Relaxed point defects in MgWF6 (R-3)

Each is one defect in a periodic cell, named by the atoms that it adds and removes. Nearby atoms may have rearranged, and its site needn't be the most stable one. Unless it was free, the lattice is the bulk crystal's, which may come from another functional.

One W vacancy (F48Mg8W7, net moment 10 μB), relaxed in r2SCAN+U:
63
Lattice="5.1422 8.9065 0 5.1422 -8.9065 0 0 5.9376 -9.3476" pbc="T T T"
F 3.759 0.464 -8.331
F 1.083 4.667 -8.254
F 5.689 -1.472 -8.198
F 5.751 7.581 -8.152
F 3.623 9.28 -8.18
F 6.18 1.353 -8.093
F 8.38 3.022 -8.111
F 6.254 4.662 -8.119
F 3.604 5.539 -8.063
F 8.724 5.676 -8.134
F 6.157 10.158 -8.054
F 3.232 2.878 -7.891
W 5.144 0.002 -7.014
W 2.573 4.455 -7.014
W 7.715 4.455 -7.014
W 5.144 8.908 -7.014
F 1.913 6.032 -6.136
F 1.541 3.372 -5.964
F 4.131 7.658 -5.974
F 4.108 -1.35 -5.935
F 6.706 3.234 -5.893
F 9.175 4.248 -5.908
F 7.049 5.889 -5.916
F 4.536 10.236 -5.876
F 4.598 1.476 -5.829
F 4.062 4.244 -5.774
F 6.664 8.536 -5.847
F 6.529 -0.46 -5.697
Mg 2.69 -1.616 -4.6
Mg 5.138 2.967 -4.649
Mg 7.004 -2.025 -4.345
F 6.306 -3.752 -3.872
F 3.543 -3.134 -3.764
F 3.044 0.029 -3.665
F 8.534 2.764 -3.552
F 5.757 4.439 -3.563
F 6.189 1.697 -3.512
F 3.591 6.336 -3.48
F 6.212 7.122 -3.455
Mg 4.731 -4.607 -3.383
F 8.369 0.134 -3.401
F 3.649 2.709 -3.448
F 0.976 2.217 -3.197
F 5.899 -1.134 -3.131
W 2.573 1.486 -2.34
W 7.715 1.486 -2.34
W 5.144 5.94 -2.34
F 4.389 -4.8 -1.549
F 4.169 0.756 -1.483
Mg 5.557 -1.327 -1.297
F 7.06 2.839 -1.279
F 1.496 0.264 -1.232
F 9.241 1.276 -1.168
F 4.076 4.757 -1.225
F 6.697 5.543 -1.2
F 6.896 0.209 -1.128
F 4.531 7.44 -1.117
F 2.102 2.943 -1.015
F 6.744 -2.8 -0.916
F 3.981 -2.182 -0.808
Mg 3.283 -3.909 -0.335
Mg 7.598 -4.318 -0.079
Mg 0.007 0.005 -0.031
